Relaxed structures from a DFT study of these cases:
- a large monolayer island on the (0001) surface of Ru (P63/mmc); unreconstructed
- the close-packed steps (A and B in turn) on the (0001) surface of Ru (P63/mmc); unreconstructed, one layer high
- the open step along [1-100] on the (0001) surface of Ru (P63/mmc); unreconstructed, one layer high

They can include metastable forms, forms that only their symmetry keeps from distorting, and reference structures, such as a clean host or a free molecule. Many lattices were held, and may come from another functional.

A slab (68 Ru atoms), relaxed in PBEsol:
68
Lattice="4.6535 0 0 2.3268 15.3718 0 0 0 24.4" pbc="T T F"
Ru 3.085 13.053 6.16
Ru 3.892 6.023 6.337
Ru 5.447 14.243 6.491
Ru 1.53 7.193 6.67
Ru 0.768 0.144 6.839
Ru 3.883 8.497 7.028
Ru 3.1 1.434 7.194
Ru 1.54 9.748 7.365
Ru 0.781 2.724 7.542
Ru 3.877 11.068 7.685
Ru 3.107 4.031 7.868
Ru 6.187 12.332 8.009
Ru 5.444 5.284 8.183
Ru 3.894 13.676 8.424
Ru 3.089 6.642 8.605
Ru 6.201 14.965 8.78
Ru 5.427 7.922 8.957
Ru 1.556 0.883 9.147
Ru 3.096 9.225 9.342
Ru 3.878 2.175 9.51
Ru 5.422 10.505 9.686
Ru 1.557 3.468 9.862
Ru 3.091 11.793 10.063
Ru 3.887 4.754 10.24
Ru 5.431 13.074 10.441
Ru 1.549 6.035 10.615
Ru 3.094 14.381 10.805
Ru 3.883 7.348 10.987
Ru 3.102 0.3 11.177
Ru 1.548 8.631 11.367
Ru 0.775 1.595 11.542
Ru 3.88 9.92 11.743
Ru 3.101 2.88 11.917
Ru 6.203 11.205 12.114
Ru 0.777 4.167 12.286
Ru 3.879 12.491 12.483
Ru 3.101 5.452 12.657
Ru 6.205 13.777 12.858
Ru 5.432 6.741 13.033
Ru 3.879 15.072 13.223
Ru 3.097 8.024 13.413
Ru 3.886 0.991 13.595
Ru 5.431 9.337 13.785
Ru 1.549 2.298 13.959
Ru 3.093 10.618 14.16
Ru 3.889 3.579 14.337
Ru 5.423 11.904 14.538
Ru 1.558 4.866 14.714
Ru 3.102 13.197 14.89
Ru 3.884 6.147 15.058
Ru 5.424 14.489 15.253
Ru 1.553 7.45 15.443
Ru 0.78 0.407 15.62
Ru 3.891 8.73 15.795
Ru 3.087 1.696 15.976
Ru 1.536 10.088 16.217
Ru 0.793 3.04 16.391
Ru 3.874 11.341 16.532
Ru 3.103 4.304 16.715
Ru 6.199 12.648 16.858
Ru 5.44 5.624 17.035
Ru 3.88 13.938 17.206
Ru 3.097 6.875 17.372
Ru 6.212 15.228 17.561
Ru 5.45 8.179 17.73
Ru 1.533 1.129 17.909
Ru 3.089 9.349 18.063
Ru 3.896 2.319 18.24

A slab (120 Ru atoms), relaxed in PBEsol:
120
Lattice="4.6535 0 0 0 19.2779 0 0 0 29.4" pbc="T T F"
Ru 3.093 4.817 6.158
Ru 3.887 14.456 6.158
Ru 0.799 6.017 6.406
Ru 1.528 15.655 6.406
Ru 3.096 7.324 6.677
Ru 3.884 16.963 6.677
Ru 0.781 8.608 6.949
Ru 1.546 18.247 6.949
Ru 3.888 0.315 7.24
Ru 3.092 9.954 7.24
Ru 1.531 1.608 7.519
Ru 0.796 11.247 7.519
Ru 3.881 2.91 7.756
Ru 3.1 12.549 7.756
Ru 1.53 4.204 8.033
Ru 0.796 13.843 8.033
Ru 3.897 5.579 8.375
Ru 3.083 15.218 8.375
Ru 1.552 6.879 8.649
Ru 0.775 16.518 8.649
Ru 3.882 8.196 8.942
Ru 3.099 17.835 8.942
Ru 1.556 9.494 9.221
Ru 0.77 19.133 9.221
Ru 3.099 1.173 9.512
Ru 3.881 10.811 9.512
Ru 0.773 2.479 9.804
Ru 1.554 12.118 9.804
Ru 3.102 3.78 10.119
Ru 3.879 13.419 10.119
Ru 0.79 5.087 10.417
Ru 1.537 14.726 10.417
Ru 3.103 6.412 10.713
Ru 3.877 16.051 10.713
Ru 0.781 7.723 11.009
Ru 1.546 17.362 11.009
Ru 3.101 9.036 11.3
Ru 3.879 18.675 11.3
Ru 1.551 0.703 11.594
Ru 0.776 10.342 11.594
Ru 3.88 2.016 11.882
Ru 3.1 11.654 11.882
Ru 1.554 3.32 12.195
Ru 0.773 12.959 12.195
Ru 3.881 4.633 12.485
Ru 3.099 14.272 12.485
Ru 1.552 5.942 12.794
Ru 0.775 15.581 12.794
Ru 3.879 7.256 13.081
Ru 3.101 16.895 13.081
Ru 1.554 8.564 13.379
Ru 0.773 18.203 13.379
Ru 3.102 0.234 13.666
Ru 3.878 9.873 13.666
Ru 0.773 1.539 13.951
Ru 1.553 11.178 13.951
Ru 3.106 2.851 14.26
Ru 3.874 12.49 14.26
Ru 0.78 4.16 14.555
Ru 1.547 13.799 14.555
Ru 3.106 5.479 14.845
Ru 3.874 15.118 14.845
Ru 0.779 6.788 15.14
Ru 1.547 16.427 15.14
Ru 3.1 8.1 15.449
Ru 3.88 17.739 15.449
Ru 0.776 9.405 15.734
Ru 1.551 19.044 15.734
Ru 3.881 1.075 16.021
Ru 3.1 10.714 16.021
Ru 1.552 2.383 16.319
Ru 0.774 12.022 16.319
Ru 3.879 3.697 16.606
Ru 3.101 13.336 16.606
Ru 1.555 5.006 16.915
Ru 0.772 14.645 16.915
Ru 3.88 6.319 17.205
Ru 3.1 15.958 17.205
Ru 1.554 7.623 17.518
Ru 0.773 17.262 17.518
Ru 3.877 8.936 17.806
Ru 3.103 18.575 17.806
Ru 0.774 0.603 18.1
Ru 1.553 10.242 18.1
Ru 3.107 1.916 18.391
Ru 3.873 11.555 18.391
Ru 0.777 3.227 18.687
Ru 1.55 12.865 18.687
Ru 3.117 4.552 18.983
Ru 3.864 14.191 18.983
Ru 0.775 5.859 19.281
Ru 1.552 15.498 19.281
Ru 3.099 7.16 19.596
Ru 3.881 16.799 19.596
Ru 0.773 8.466 19.888
Ru 1.554 18.105 19.888
Ru 3.883 0.145 20.179
Ru 3.097 9.784 20.179
Ru 1.555 1.442 20.458
Ru 0.772 11.081 20.458
Ru 3.879 2.76 20.751
Ru 3.102 12.399 20.751
Ru 1.571 4.06 21.025
Ru 0.756 13.699 21.025
Ru 3.857 5.435 21.367
Ru 3.123 15.074 21.367
Ru 1.554 6.729 21.644
Ru 0.773 16.368 21.644
Ru 3.858 8.031 21.881
Ru 3.123 17.67 21.881
Ru 1.561 9.324 22.16
Ru 0.766 18.963 22.16
Ru 3.108 1.031 22.451
Ru 3.872 10.67 22.451
Ru 0.77 2.315 22.723
Ru 1.557 11.954 22.723
Ru 3.126 3.622 22.994
Ru 3.854 13.261 22.994
Ru 0.767 4.822 23.242
Ru 1.56 14.461 23.242

A slab (86 Ru atoms), relaxed in PBEsol:
86
Lattice="4.6535 0 0 0 19.2779 0 0 0 24.4" pbc="T T F"
Ru 2.726 6.312 6.164
Ru 1.928 15.951 6.164
Ru 0.363 7.512 6.419
Ru 4.29 17.151 6.419
Ru 2.718 8.823 6.692
Ru 1.936 18.462 6.692
Ru 4.272 0.469 6.97
Ru 0.382 10.108 6.97
Ru 1.928 1.815 7.261
Ru 2.725 11.454 7.261
Ru 4.281 3.105 7.542
Ru 0.373 12.744 7.542
Ru 1.939 4.412 7.782
Ru 2.715 14.051 7.782
Ru 4.284 5.7 8.046
Ru 0.369 15.339 8.046
Ru 1.92 7.076 8.384
Ru 2.734 16.715 8.384
Ru 4.267 8.374 8.659
Ru 0.386 18.013 8.659
Ru 2.717 0.054 8.956
Ru 1.937 9.693 8.956
Ru 0.389 1.352 9.234
Ru 4.265 10.991 9.234
Ru 2.715 2.672 9.535
Ru 1.939 12.311 9.535
Ru 0.393 3.978 9.817
Ru 4.26 13.617 9.817
Ru 2.717 5.286 10.121
Ru 1.936 14.925 10.121
Ru 0.382 6.587 10.43
Ru 4.271 16.226 10.43
Ru 2.715 7.91 10.721
Ru 1.939 17.549 10.721
Ru 0.385 9.219 11.016
Ru 4.268 18.858 11.016
Ru 1.939 0.895 11.301
Ru 2.715 10.534 11.301
Ru 4.269 2.205 11.596
Ru 0.384 11.844 11.596
Ru 1.941 3.514 11.9
Ru 2.713 13.153 11.9
Ru 4.27 4.819 12.2
Ru 0.384 14.458 12.2
Ru 1.941 6.125 12.5
Ru 2.713 15.764 12.5
Ru 4.269 7.434 12.804
Ru 0.384 17.073 12.804
Ru 1.939 8.744 13.099
Ru 2.715 18.383 13.099
Ru 0.385 0.42 13.384
Ru 4.268 10.059 13.384
Ru 2.715 1.729 13.679
Ru 1.939 11.368 13.679
Ru 0.382 3.052 13.97
Ru 4.271 12.691 13.97
Ru 2.717 4.353 14.279
Ru 1.936 13.992 14.279
Ru 0.393 5.661 14.583
Ru 4.26 15.3 14.583
Ru 2.715 6.967 14.865
Ru 1.939 16.606 14.865
Ru 0.389 8.287 15.166
Ru 4.265 17.926 15.166
Ru 2.717 9.585 15.444
Ru 1.937 19.224 15.444
Ru 4.267 1.265 15.741
Ru 0.386 10.904 15.741
Ru 1.92 2.563 16.016
Ru 2.734 12.202 16.016
Ru 4.284 3.939 16.354
Ru 0.369 13.578 16.354
Ru 1.939 5.227 16.618
Ru 2.715 14.866 16.618
Ru 4.281 6.534 16.858
Ru 0.373 16.173 16.858
Ru 1.928 7.824 17.139
Ru 2.725 17.463 17.139
Ru 4.272 9.17 17.43
Ru 0.382 18.809 17.43
Ru 2.718 0.816 17.708
Ru 1.936 10.455 17.708
Ru 0.363 2.127 17.981
Ru 4.29 11.766 17.981
Ru 2.726 3.327 18.236
Ru 1.928 12.966 18.236
